Relaxed structures from a DFT study of the intrinsic stacking fault on (111) in a random zinc-blende Al0.5In0.5As alloy

They can include metastable forms and reference structures, such as a clean host or a free molecule. Learned potentials proposed many of the starting structures, and made any amorphous part.

The alloy (36 Al, 72 As and 36 In atoms), relaxed in r2SCAN:
144
Lattice="12.4904 -7.2114 0 0 14.4227 0 0 -2.4038 20.4218" pbc="T T T"
In 12.363 -2.379 0.427
Al 4.27 -2.328 0.358
Al 6.281 1.191 0.45
Al 10.337 1.207 0.442
Al 8.333 4.717 0.398
In 4.251 4.777 0.417
In 12.461 4.801 0.386
In 2.071 8.448 0.35
In 6.284 8.419 0.417
Al 10.371 -6.02 0.467
Al 8.262 -2.377 0.457
In 2.133 1.195 0.488
As 4.33 -2.296 2.837
As 10.507 -5.967 2.927
As 8.27 -2.288 2.934
As 10.275 1.152 2.928
As 8.24 4.681 2.886
As 6.231 1.216 2.964
As 4.277 4.72 3.047
As 6.258 8.251 3.033
As 2.074 8.398 2.964
As 0.044 12.02 2.982
As 12.32 -2.433 3.06
As 2.128 1.38 3.111
In 8.337 -4.773 3.825
Al 12.486 -4.785 3.803
In 2.172 -1.15 3.846
Al 10.309 -1.18 3.785
Al 6.272 -1.124 3.811
Al 8.285 2.368 3.798
In 2.071 5.93 3.811
Al 6.285 5.908 3.798
In 10.362 5.974 3.804
In 4.192 9.675 3.818
Al 4.245 2.402 3.868
In 12.415 2.367 3.873
As 12.465 -4.849 6.253
As 6.261 -1.163 6.334
As 10.257 -1.117 6.255
As 4.323 2.324 6.349
As 8.364 2.4 6.312
As 6.257 5.851 6.259
As 8.178 -4.763 6.445
As 10.414 5.865 6.427
As 2.052 5.993 6.408
As 4.142 9.777 6.447
As 2.24 -1.246 6.473
As 12.48 2.55 6.496
Al 8.288 0.056 7.142
In 10.385 -3.574 7.227
Al 6.199 -3.508 7.194
Al 4.236 0 7.192
In 12.413 0.035 7.24
In 2.126 3.517 7.242
Al 6.325 3.556 7.155
In 4.203 7.242 7.162
In 0.038 -0.054 7.291
Al 10.369 3.568 7.283
In 8.304 7.159 7.255
Al 2.076 10.853 7.262
As 6.229 -3.561 9.648
As 8.43 0.088 9.623
As 6.393 3.715 9.626
As 4.072 0.13 9.651
As 1.938 10.859 9.712
As 10.402 3.588 9.795
As 4.141 7.228 9.769
As 10.537 -3.718 9.86
As 12.365 -0.106 9.856
As 0.01 -0.026 9.943
As 1.983 3.526 9.881
As 8.467 7.133 9.872
In 8.38 -2.375 10.559
In 4.096 -2.332 10.588
Al 10.415 1.206 10.58
In 6.262 1.266 10.574
In 4.195 4.771 10.633
Al 8.374 4.787 10.644
Al 12.448 4.786 10.606
In 6.293 8.413 10.638
Al 10.444 -6.061 10.667
Al 12.48 -2.435 10.663
Al 2.068 1.186 10.653
In 2.004 8.415 10.712
As 10.269 -6.094 13.13
As 10.511 1.119 13.051
As 2.206 1.171 13.134
As 0.029 4.935 13.12
As 0.104 11.895 13.078
As 8.267 -2.386 13.18
As 4.059 -2.322 13.227
As 6.134 1.294 13.22
As 8.217 4.808 13.151
As 4.291 4.887 13.267
As 6.217 8.319 13.261
As 2.125 8.416 13.374
In 0.007 -0.045 13.938
In 10.42 -3.602 14.023
In 8.317 0.068 14.049
In 10.401 3.562 13.989
Al 0.016 7.236 14.039
Al 8.255 7.155 14.009
Al 2.111 10.824 14.039
In 6.17 -3.624 14.1
Al 4.181 0.007 14.059
In 2.119 3.65 14.052
Al 6.228 3.614 14.073
Al 4.196 7.202 14.09
As 12.382 -0.02 16.546
As 8.2 7.223 16.497
As 2.219 10.904 16.515
As 12.482 -7.185 16.555
As 10.492 -3.529 16.649
As 4.301 -0.064 16.555
As 6.122 3.505 16.565
As 10.412 3.456 16.621
As 4.286 7.135 16.569
As 6.166 -3.673 16.723
As 8.319 0.121 16.675
As 2.058 3.774 16.688
In 2.148 1.238 17.414
Al 6.25 1.188 17.44
Al 4.18 4.805 17.388
In 2.118 8.411 17.37
Al 6.232 8.391 17.447
In 0.023 12.004 17.444
In 10.334 -6.012 17.468
Al 4.207 -2.384 17.454
In 8.308 -2.368 17.528
Al 12.467 -2.328 17.451
Al 10.393 1.153 17.474
In 8.283 4.754 17.462
As 4.193 4.801 19.841
As 6.273 -5.917 19.938
As 4.291 -2.399 19.947
As 12.333 -2.302 19.92
As 6.364 1.094 19.924
As 10.32 1.107 19.959
As 2.056 1.235 20.018
As 2.228 8.547 19.992
As 10.202 -6.09 20.094
As 8.434 4.685 20.098
As 12.401 4.9 20.057
As 8.317 -2.419 20.16

The alloy (36 Al, 72 As and 36 In atoms), relaxed in r2SCAN:
144
Lattice="12.4904 -7.2114 0 0 14.4227 0 2.0817 1.2019 20.4204" pbc="T T T"
In 2.072 8.442 0.349
In 12.37 -2.377 0.43
Al 4.271 -2.327 0.364
Al 10.336 1.209 0.443
Al 8.332 4.72 0.397
In 4.254 4.777 0.422
In 12.456 4.792 0.39
In 6.29 8.423 0.413
Al 8.262 -2.372 0.459
In 2.138 1.194 0.483
Al 6.28 1.194 0.45
Al 10.371 8.401 0.461
As 4.327 12.122 2.84
As 8.267 -2.287 2.934
As 10.275 1.151 2.929
As 8.237 4.677 2.884
As 10.504 8.454 2.922
As 6.227 1.216 2.964
As 12.53 4.798 2.987
As 6.256 8.248 3.028
As 2.072 8.39 2.965
As 12.323 -2.433 3.063
As 2.128 1.381 3.105
As 4.275 4.717 3.056
Al 12.486 -4.787 3.798
Al 10.31 -1.181 3.782
Al 6.268 -1.124 3.807
Al 8.284 2.365 3.797
In 2.072 5.93 3.832
Al 6.285 5.907 3.799
In 10.358 5.973 3.797
In 8.332 9.648 3.816
In 4.191 9.669 3.82
In 2.167 13.275 3.836
Al 4.242 2.398 3.876
In 12.418 2.358 3.887
As 12.467 -4.841 6.247
As 6.258 -1.159 6.326
As 10.258 -1.115 6.25
As 8.366 2.397 6.312
As 6.268 5.855 6.26
As 4.321 2.322 6.36
As 10.412 5.869 6.418
As 2.058 6.005 6.433
As 8.167 9.664 6.434
As 4.144 9.777 6.449
As 12.488 2.545 6.512
As 2.236 13.194 6.461
Al 8.286 0.048 7.138
Al 6.328 3.556 7.149
In 10.374 -3.577 7.206
Al 4.237 -0.006 7.202
In 4.223 7.243 7.183
Al 2.085 10.877 7.249
Al 6.195 10.924 7.189
In 12.403 0.026 7.268
In 2.123 3.523 7.252
Al 10.372 3.572 7.273
In 8.312 7.171 7.258
In 12.519 7.166 7.283
As 8.42 0.063 9.62
As 6.399 3.713 9.616
As 6.224 10.874 9.643
As 4.077 0.102 9.668
As 1.955 10.904 9.694
As 10.513 -3.733 9.833
As 10.401 3.594 9.779
As 4.171 7.227 9.795
As 12.338 -0.123 9.891
As 1.973 3.519 9.893
As 8.477 7.149 9.878
As 12.483 7.19 9.935
In 8.376 -2.395 10.588
Al 2.062 1.162 10.634
Al 10.378 1.219 10.574
In 6.267 1.264 10.563
In 4.2 4.755 10.632
Al 8.377 4.803 10.622
Al 12.446 4.794 10.588
In 1.999 8.443 10.604
Al 12.44 -2.478 10.675
In 6.32 8.444 10.659
Al 10.447 8.374 10.704
In 4.115 12.075 10.674
As 10.334 1.206 13.042
As 12.35 -2.5 13.14
As 2.211 1.078 13.099
As 12.601 4.703 13.056
As 8.208 4.883 13.114
As 8.295 -2.504 13.223
As 6.152 1.281 13.206
As 10.31 8.424 13.195
As 2.1 8.55 13.222
As 4.287 4.778 13.267
As 6.367 8.518 13.286
As 4.21 12.022 13.347
Al 10.329 -3.652 14.022
Al 4.214 0.002 14.04
In 12.461 0.006 14.007
In 2.077 3.551 13.98
In 10.38 3.646 13.996
Al 8.306 7.203 14.039
In 12.5 7.154 13.984
In 8.266 -0.022 14.063
Al 6.292 3.601 14.065
In 4.209 7.274 14.093
Al 6.28 10.826 14.098
Al 2.106 10.857 14.068
As 10.276 -3.588 16.505
As 4.31 0.088 16.515
As 8.197 7.097 16.54
As 12.559 0.083 16.637
As 6.398 3.536 16.559
As 2.064 3.631 16.59
As 10.398 3.72 16.633
As 12.496 7.061 16.617
As 6.371 10.748 16.575
As 1.982 10.813 16.566
As 8.26 -0.067 16.693
As 4.142 7.386 16.721
Al 8.314 -2.416 17.447
Al 6.304 1.217 17.448
In 4.238 4.841 17.41
Al 8.341 4.789 17.435
Al 6.27 8.413 17.389
In 10.358 8.353 17.442
Al 2.05 8.495 17.448
In 4.209 12.025 17.387
In 12.405 -2.394 17.479
In 2.107 1.179 17.452
In 10.385 1.245 17.528
Al 12.466 4.758 17.463
As 6.283 8.408 19.842
As 8.357 -2.304 19.937
As 6.378 1.204 19.941
As 14.41 1.303 19.918
As 8.449 4.702 19.92
As 12.394 4.711 19.95
As 4.143 4.84 20.016
As 4.311 12.152 20.005
As 14.486 -5.924 20.063
As 12.286 -2.479 20.102
As 10.516 8.291 20.084
As 10.397 1.191 20.159

The alloy (36 Al, 72 As and 36 In atoms), relaxed in r2SCAN:
144
Lattice="12.4904 -7.2114 0 0 14.4227 0 -2.0817 1.2019 20.421" pbc="T T T"
In 2.071 8.455 0.349
In 12.369 -2.372 0.429
Al 4.264 -2.324 0.362
Al 6.276 1.189 0.448
Al 10.333 1.205 0.446
Al 8.331 4.713 0.393
In 4.253 4.786 0.423
In 6.282 8.423 0.416
In -0.033 12.013 0.392
Al 8.257 -2.375 0.465
In 2.135 1.2 0.484
Al 10.375 8.401 0.457
As 4.333 -2.298 2.838
As 10.511 -5.971 2.916
As 8.269 -2.29 2.943
As 10.274 1.147 2.932
As 8.24 4.674 2.881
As 6.232 1.212 2.963
As 6.258 8.252 3.034
As 2.08 8.395 2.959
As 0.041 12.013 2.988
As 2.13 1.381 3.108
As 4.279 4.721 3.056
As -0.165 4.777 3.062
In 8.343 -4.778 3.821
In 2.173 -1.15 3.834
Al 10.313 -1.184 3.787
Al 6.27 -1.123 3.818
Al -0.007 2.424 3.799
Al 8.283 2.365 3.803
In 2.071 5.935 3.821
Al 6.291 5.908 3.798
In 10.356 5.974 3.799
In 4.191 9.676 3.825
Al 4.248 2.398 3.869
In -0.069 9.567 3.87
As -0.038 2.362 6.248
As 6.256 -1.156 6.343
As 10.261 -1.119 6.257
As 8.363 2.402 6.321
As 6.27 5.857 6.259
As 4.325 2.322 6.35
As 10.398 5.876 6.421
As 2.047 6.01 6.419
As 8.18 9.666 6.44
As 2.243 -1.243 6.457
As -0.004 9.748 6.492
As 4.132 9.785 6.454
Al 8.294 0.051 7.143
In 10.381 -3.569 7.244
Al 6.199 -3.508 7.182
Al 4.226 0.001 7.209
In 2.121 3.52 7.206
Al 6.322 3.563 7.162
In 4.217 7.245 7.152
Al 10.387 3.574 7.256
In -0.089 7.241 7.28
In 8.3 7.178 7.285
Al 2.061 10.868 7.266
In 0.039 14.359 7.263
As 6.233 -3.575 9.63
As 8.449 0.071 9.623
As 6.388 3.727 9.635
As 4.054 0.118 9.677
As 1.915 10.884 9.719
As 1.975 3.52 9.835
As 10.44 3.598 9.755
As 4.164 7.223 9.757
As 10.533 -3.714 9.882
As -0.142 7.097 9.908
As 8.469 7.155 9.91
As 0.017 14.378 9.907
In 6.274 1.255 10.526
In 4.104 -2.364 10.585
In 8.359 -2.388 10.586
Al 2.032 1.197 10.641
Al 10.402 1.247 10.59
In 4.161 4.768 10.624
Al 8.42 4.777 10.586
In 2.02 8.425 10.645
Al 0.008 4.749 10.692
In 6.281 8.427 10.691
Al 10.491 8.356 10.665
Al -0.05 12.016 10.676
As 1.997 1.266 13.123
As 10.413 1.333 13.066
As 8.438 4.707 13.056
As 10.527 8.307 13.128
As 8.179 -2.483 13.215
As 6.192 1.204 13.151
As 0.119 4.781 13.164
As 4.13 11.904 13.218
As 0.037 12.001 13.209
As 4.064 4.887 13.259
As 6.147 8.437 13.332
As 2.196 8.499 13.272
In 10.417 -3.638 13.983
Al 0.058 -0.018 13.982
In 8.338 0.019 14.037
Al 2.104 3.586 14.045
Al 10.441 3.624 14.007
In 8.348 7.147 14.018
In 0.013 7.272 14.038
In 4.086 -0.036 14.06
In 6.246 3.648 14.055
Al 4.126 7.218 14.102
Al 2.094 10.819 14.057
Al 6.157 10.791 14.076
As 0.152 0.072 16.469
As 2.213 3.526 16.544
As 10.314 3.588 16.522
As 2.198 10.75 16.544
As 6.106 10.848 16.548
As 10.398 -3.58 16.592
As 4.022 7.106 16.587
As 8.337 7.054 16.645
As 4.086 -0.066 16.692
As 8.413 0.091 16.659
As 6.242 3.724 16.679
As -0.034 7.383 16.677
Al 2.125 1.21 17.44
In 0.072 4.848 17.412
Al 4.161 4.781 17.438
Al 2.084 8.422 17.381
In 10.453 8.383 17.437
In 0.039 12.019 17.366
In 8.252 -2.39 17.487
In 6.219 1.237 17.529
Al 10.389 1.289 17.453
Al 8.322 4.748 17.474
In 6.195 8.356 17.461
Al 4.131 12.012 17.455
As 2.107 8.415 19.836
As 4.183 -2.304 19.944
As 2.205 1.205 19.936
As 10.251 1.31 19.922
As 4.277 4.697 19.923
As 8.24 4.707 19.959
As -0.02 4.849 20.017
As 0.142 12.159 19.988
As 10.326 -5.92 20.051
As 8.122 -2.477 20.109
As 6.35 8.29 20.098
As 6.23 1.185 20.16

The alloy (36 Al, 72 As and 36 In atoms), relaxed in r2SCAN:
144
Lattice="12.4904 -7.2114 0 0 14.4227 0 2.0817 1.2019 20.4202" pbc="T T T"
In 12.382 -2.375 0.433
Al 4.263 -2.332 0.386
Al 10.338 1.212 0.424
Al 8.338 4.718 0.406
In 4.247 4.774 0.426
In 12.441 4.8 0.384
In 2.059 8.431 0.357
In 6.269 8.414 0.404
Al 8.265 -2.369 0.46
In 2.134 1.194 0.475
Al 6.29 1.189 0.456
Al 10.376 8.4 0.467
As 8.27 -2.279 2.935
As 10.277 1.154 2.912
As 8.245 4.678 2.894
As 10.51 8.454 2.926
As 4.328 12.122 2.862
As 6.239 1.211 2.969
As 12.522 4.809 2.981
As 6.251 8.249 3.022
As 2.074 8.385 2.972
As 12.331 -2.431 3.067
As 2.128 1.382 3.097
As 4.274 4.718 3.056
Al 12.489 -4.786 3.801
Al 10.314 -1.175 3.775
Al 6.273 -1.124 3.825
Al 8.29 2.365 3.801
In 2.075 5.928 3.848
Al 6.285 5.909 3.794
In 10.359 5.979 3.818
In 4.188 9.666 3.833
In 8.332 9.652 3.803
In 2.162 13.278 3.838
Al 4.246 2.394 3.865
In 12.416 2.364 3.867
As 12.469 -4.848 6.25
As 10.259 -1.11 6.242
As 6.262 -1.16 6.349
As 4.322 2.313 6.346
As 8.366 2.399 6.316
As 6.256 5.858 6.254
As 10.405 5.879 6.44
As 2.051 5.997 6.448
As 8.167 9.672 6.422
As 12.478 2.551 6.489
As 4.133 9.769 6.463
As 2.226 13.19 6.463
Al 6.32 3.559 7.137
In 10.379 -3.571 7.196
Al 4.228 -0.01 7.2
Al 8.299 0.054 7.152
In 2.132 3.508 7.249
In 4.214 7.235 7.203
Al 2.067 10.872 7.249
Al 6.19 10.914 7.195
In 12.399 0.041 7.257
Al 10.373 3.576 7.273
In 8.293 7.183 7.254
In 12.521 7.167 7.309
As 8.459 0.078 9.64
As 6.387 3.717 9.601
As 6.224 10.857 9.649
As 4.067 0.097 9.664
As 1.925 10.897 9.693
As 10.54 -3.71 9.822
As 10.409 3.607 9.779
As 4.167 7.215 9.818
As 12.351 -0.095 9.878
As 2.001 3.503 9.89
As 8.457 7.171 9.871
As 12.488 7.202 9.967
In 6.271 1.255 10.511
In 8.384 -2.398 10.553
Al 12.49 -2.449 10.622
Al 10.415 1.251 10.611
Al 8.374 4.811 10.572
Al 12.436 4.809 10.618
In 2.006 8.445 10.628
In 4.096 12.058 10.627
Al 2.072 1.161 10.676
In 4.201 4.745 10.669
In 6.3 8.437 10.703
Al 10.435 8.394 10.672
As 8.208 4.882 13.03
As 12.536 -2.401 13.056
As 6.176 1.23 13.131
As 10.505 1.303 13.092
As 12.569 4.755 13.096
As 10.266 8.47 13.132
As 8.29 -2.527 13.17
As 2.23 1.08 13.155
As 4.301 4.729 13.312
As 6.206 8.427 13.343
As 2.097 8.546 13.251
As 4.057 11.926 13.275
In 12.521 -4.862 13.93
In 10.4 -1.191 13.982
Al 4.203 2.352 14.04
Al 12.523 2.449 14.01
In 8.313 2.456 14.017
In 2.128 6.045 14.039
Al 6.284 6.033 14.048
In 10.397 5.98 13.978
Al 2.056 13.159 14.015
In 6.213 -1.213 14.056
Al 4.147 9.6 14.101
Al 8.271 9.609 14.083
As 12.471 -4.811 16.541
As 4.29 2.323 16.519
As 12.557 2.44 16.506
As 6.438 6.079 16.533
As 1.951 13.119 16.504
As 10.273 -1.214 16.607
As 10.406 5.85 16.622
As 4.165 9.484 16.579
As 8.231 9.702 16.579
As 6.346 -1.113 16.678
As 8.231 2.487 16.652
As 2.062 6.127 16.664
In 2.098 1.169 17.416
Al 12.459 4.737 17.42
In 4.249 4.837 17.375
Al 6.262 8.41 17.355
Al 2.054 8.467 17.413
In 4.178 12.003 17.41
Al 8.3 -2.385 17.467
In 12.427 -2.386 17.502
Al 6.291 1.221 17.474
In 10.396 1.253 17.492
Al 8.351 4.795 17.461
In 10.367 8.358 17.464
As 6.258 8.395 19.822
As 14.406 1.298 19.897
As 8.453 4.702 19.946
As 12.39 4.711 19.924
As 14.483 -5.92 20.038
As 8.35 -2.301 19.961
As 6.384 1.199 19.967
As 4.145 4.838 19.992
As 4.298 12.145 20.031
As 12.293 -2.479 20.125
As 10.405 1.19 20.134
As 10.515 8.29 20.106

The alloy (36 Al, 72 As and 36 In atoms), relaxed in r2SCAN:
144
Lattice="12.4904 -7.2114 0 0 14.4227 0 -2.0817 1.2019 20.4176" pbc="T T T"
Al 8.258 -2.372 0.44
Al 4.267 -2.331 0.396
Al 10.335 1.208 0.422
Al 8.329 4.723 0.414
In 4.262 4.772 0.405
In 2.064 8.446 0.387
In 6.274 8.421 0.391
In -0.039 12.016 0.373
In 12.366 -2.377 0.466
In 2.145 1.181 0.462
Al 6.292 1.183 0.456
Al 10.364 8.403 0.473
As 10.501 -5.968 2.93
As 4.328 -2.297 2.868
As 8.268 -2.282 2.922
As 10.27 1.15 2.911
As 8.237 4.683 2.898
As 6.235 1.211 2.968
As 4.28 4.717 3.042
As 6.254 8.252 3.013
As 2.071 8.392 2.994
As 0.035 12.017 2.975
As 2.128 1.374 3.089
As -0.169 4.778 3.091
In 8.328 -4.767 3.81
Al 10.304 -1.175 3.784
In 2.16 -1.148 3.845
Al 6.276 -1.124 3.823
Al -0.003 2.416 3.799
Al 8.288 2.366 3.798
In 2.079 5.924 3.837
Al 6.282 5.915 3.798
In 10.36 5.976 3.812
In 4.195 9.669 3.836
Al 4.242 2.395 3.858
In -0.086 9.576 3.871
As -0.023 2.353 6.249
As 6.268 -1.162 6.348
As 10.256 -1.108 6.252
As 4.322 2.317 6.337
As 8.372 2.4 6.314
As 6.26 5.861 6.258
As 10.406 5.879 6.436
As 2.057 5.997 6.437
As 8.174 9.673 6.428
As 2.233 -1.236 6.468
As -0.016 9.757 6.493
As 4.138 9.776 6.467
Al 6.323 3.555 7.129
In 10.386 -3.568 7.204
Al 6.2 -3.509 7.201
Al 4.236 -0.004 7.193
Al 8.295 0.058 7.159
In 2.126 3.509 7.236
In 4.215 7.242 7.193
Al 2.061 10.867 7.249
Al 10.376 3.581 7.28
In -0.084 7.245 7.262
In 8.297 7.184 7.262
In 0.034 14.368 7.308
As 8.442 0.088 9.648
As 6.39 3.71 9.591
As 6.234 -3.572 9.656
As 4.071 0.107 9.655
As 1.905 10.887 9.693
As 10.537 -3.703 9.832
As 10.409 3.616 9.79
As 4.154 7.22 9.805
As 1.984 3.505 9.873
As -0.141 7.108 9.885
As 8.454 7.177 9.883
As 0 14.401 9.965
In 8.385 -2.384 10.568
In 6.261 1.264 10.551
Al 10.413 1.251 10.593
In 4.193 4.741 10.613
Al 8.368 4.814 10.573
In 2 8.442 10.647
In 4.086 12.054 10.573
Al 10.45 -6.028 10.666
Al 2.068 1.165 10.651
Al -0.003 4.758 10.653
In 6.281 8.427 10.714
Al -0.052 12.019 10.658
As 8.196 4.881 13.031
As 10.301 -5.947 13.119
As 2.233 1.089 13.119
As 10.509 1.305 13.062
As 0.054 4.801 13.102
As 8.296 -2.505 13.189
As 6.163 1.241 13.186
As 4.299 4.716 13.239
As 4.039 11.917 13.202
As 0.089 11.972 13.158
As 2.099 8.536 13.275
As 6.183 8.41 13.362
In 6.165 -1.236 14.029
In 10.412 -1.164 14.004
In 0.061 2.334 13.989
Al 4.161 2.381 14.041
In 8.334 2.456 14.016
In 2.171 6.026 14.046
Al 6.246 5.996 14.044
In 10.375 5.989 13.98
Al 0.023 9.634 14.03
Al 8.277 9.593 14.003
Al 2.104 13.194 14.009
Al 4.137 9.633 14.109
As 2.178 -1.119 16.502
As 4.061 2.472 16.526
As 6.265 5.849 16.533
As -0.003 9.483 16.527
As 8.318 9.618 16.452
As 6.105 -1.227 16.643
As 10.399 -1.068 16.638
As 0.134 2.336 16.623
As 8.412 2.441 16.648
As 10.295 5.901 16.622
As 4.062 9.702 16.597
As 2.265 6.08 16.676
Al 2.153 1.193 17.434
Al 10.411 1.252 17.449
In 0.064 4.849 17.432
Al 4.219 4.771 17.424
Al 2.086 8.432 17.375
In 6.221 8.356 17.425
In 10.41 8.396 17.432
In 0.06 11.993 17.393
Al 4.106 12.046 17.442
In 8.282 -2.397 17.48
In 6.202 1.252 17.486
Al 8.287 4.754 17.463
As 2.085 8.411 19.838
As 4.17 -2.295 19.94
As 2.236 1.184 19.938
As 10.26 1.293 19.926
As 4.305 4.685 19.919
As 10.308 -5.908 20.049
As 8.218 4.721 19.954
As -0.032 4.843 20.038
As 0.152 12.148 20.018
As 8.13 -2.483 20.108
As 6.235 1.189 20.127
As 6.353 8.288 20.077

The alloy (36 Al, 72 As and 36 In atoms), relaxed in r2SCAN:
144
Lattice="12.4904 -7.2114 0 0 14.4227 0 0 -2.4038 20.4206" pbc="T T T"
Al 4.267 -2.332 0.379
Al 6.284 1.179 0.442
Al 10.332 1.204 0.429
Al 8.335 4.722 0.421
In 4.251 4.767 0.435
In 12.454 4.811 0.391
In 2.073 8.437 0.354
In 6.276 8.431 0.399
Al 10.377 -6.016 0.456
Al 8.259 -2.375 0.451
In 12.374 -2.397 0.451
In 2.133 1.187 0.47
As 10.513 -5.969 2.918
As 4.333 -2.303 2.856
As 8.268 -2.288 2.928
As 10.269 1.15 2.915
As 8.242 4.681 2.905
As 6.236 1.207 2.96
As 6.251 8.254 3.018
As 2.075 8.391 2.971
As 0.035 12.021 2.986
As 12.326 -2.441 3.079
As 2.128 1.375 3.094
As 4.273 4.716 3.062
In 8.336 -4.776 3.804
In 2.168 -1.15 3.842
Al 10.309 -1.179 3.775
Al 6.274 -1.126 3.82
Al 0 2.416 3.806
Al 8.286 2.364 3.802
In 2.072 5.931 3.838
Al 6.282 5.914 3.798
In 10.361 5.981 3.818
In 4.191 9.668 3.836
Al 4.246 2.39 3.86
In 12.41 2.362 3.864
As 10.261 -1.102 6.242
As 12.467 -4.852 6.255
As 6.262 -1.157 6.345
As 4.324 2.317 6.34
As 8.367 2.402 6.318
As 6.256 5.866 6.259
As 8.174 -4.755 6.421
As 10.411 5.884 6.441
As 2.051 5.998 6.438
As 2.231 -1.236 6.468
As 12.473 2.553 6.487
As 4.138 9.777 6.466
Al 6.321 3.561 7.134
In 10.378 -3.562 7.192
Al 6.203 -3.506 7.19
Al 4.229 -0.003 7.199
Al 8.296 0.055 7.151
In 2.132 3.507 7.239
In 4.207 7.242 7.196
In 0.038 -0.047 7.317
In 12.406 0.044 7.258
Al 10.372 3.583 7.281
In 8.298 7.18 7.263
Al 2.063 10.865 7.25
As 6.244 -3.568 9.643
As 8.448 0.074 9.638
As 6.386 3.712 9.597
As 4.059 0.108 9.662
As 1.915 10.876 9.695
As 10.532 -3.7 9.815
As 10.404 3.613 9.793
As 4.151 7.217 9.81
As 12.356 -0.096 9.879
As 1.994 3.499 9.878
As 8.462 7.163 9.883
As 0.005 -0.017 9.977
In 6.265 1.255 10.52
Al 12.488 -2.452 10.613
In 4.097 -2.368 10.565
In 8.386 -2.388 10.587
Al 10.41 1.245 10.588
In 4.194 4.744 10.639
Al 8.359 4.805 10.599
Al 12.444 4.802 10.64
Al 10.446 -6.017 10.656
Al 2.068 1.169 10.694
In 2.005 8.438 10.679
In 6.292 8.427 10.679
As 0.047 4.809 13.046
As 10.283 -5.918 13.105
As 6.169 1.232 13.142
As 10.501 1.292 13.056
As 8.179 4.872 13.07
As 0.096 11.963 13.126
As 4.06 -2.497 13.193
As 8.297 -2.502 13.216
As 2.222 1.103 13.184
As 4.295 4.729 13.272
As 6.193 8.422 13.312
As 2.101 8.533 13.319
In 10.391 6.009 13.902
Al 8.258 -4.828 14.033
Al 2.107 -1.258 14.001
In 10.434 -1.176 14.009
In 0.023 2.376 13.997
In 8.325 2.423 14.026
Al 0 9.636 14.02
In 6.173 -1.219 14.055
Al 4.21 2.379 14.054
In 2.133 6.005 14.063
Al 6.232 6.043 14.065
Al 4.172 9.639 14.082
As 8.199 -4.83 16.501
As 2.2 -1.269 16.488
As 12.362 2.306 16.506
As 4.337 2.462 16.539
As 10.381 6.003 16.52
As 12.477 -4.687 16.63
As 10.501 -1.16 16.647
As 6.151 6.087 16.566
As 4.267 9.709 16.556
As 6.146 -1.123 16.68
As 8.331 2.25 16.658
As 2.088 5.871 16.696
Al 4.195 -2.396 17.445
In 2.152 1.227 17.384
Al 4.195 4.79 17.377
In 2.116 8.421 17.397
Al 6.22 8.441 17.41
In 0.015 11.995 17.4
In 10.344 -5.989 17.465
In 8.309 -2.385 17.486
Al 12.477 -2.375 17.476
Al 6.263 1.19 17.467
Al 10.388 1.154 17.469
In 8.286 4.763 17.478
As 4.193 4.782 19.84
As 6.265 -5.898 19.917
As 4.293 -2.417 19.945
As 12.332 -2.327 19.946
As 6.374 1.093 19.952
As 10.314 1.114 19.961
As 2.062 1.23 20
As 12.399 4.902 20.024
As 2.224 8.548 20.022
As 10.205 -6.082 20.096
As 8.319 -2.428 20.129
As 8.434 4.688 20.115
